Relaxed structures: P4/nmm TaMoN(001) on Im-3m V(100)

1 cell of TaMoN(001) on 1 of V(100), with [010] along [001]; the film is strained by −3.0% and −3.0% in the plane and +2.2% along its normal. The learned potential PET-MAD placed the film on the substrate, for up to three pairs of terminations. DFT then relaxed up to 6 Å on each side of the interface, with the rest of the substrate held and the rest of the film rigid, and the same atoms of each slab alone.

The interface (4 Mo, 4 N, 4 Ta and 8 V atoms), relaxed in r2SCAN+rVV10:
20
Lattice="2.9789 0 0 0 2.9789 0 0 0 40.32" pbc="T T F"
V 1.486 1.482 7.191
V 2.978 2.973 8.527
V 1.489 1.487 10.025
V 0 2.977 11.551
V 1.487 1.492 12.993
V 2.973 0.009 14.492
V 1.48 1.504 16.02
V 2.967 0.018 17.293
N 2.966 0.019 19.28
Ta 1.476 1.509 19.328
Mo 2.965 0.021 21.379
Mo 1.475 1.511 22.972
Ta 2.964 0.021 24.831
N 1.475 1.511 25.189
N 2.965 0.022 27.128
Ta 1.475 1.511 27.483
Mo 2.961 0.021 29.33
Mo 1.471 1.51 30.879
Ta 2.963 0.018 32.763
N 1.473 1.507 33.131

The strained slab of P4/nmm TaMoN(001) alone (4 Mo, 4 N and 4 Ta atoms), relaxed in r2SCAN+rVV10:
12
Lattice="2.9789 0 0 0 2.9789 0 0 0 28" pbc="T T F"
N 2.961 0.025 6.972
Ta 1.472 1.514 7.379
Mo 2.961 0.025 9.217
Mo 1.472 1.514 10.819
Ta 2.961 0.025 12.672
N 1.472 1.514 13.03
N 2.961 0.025 14.968
Ta 1.472 1.515 15.324
Mo 2.958 0.024 17.171
Mo 1.468 1.513 18.719
Ta 2.96 0.022 20.604
N 1.47 1.51 20.972
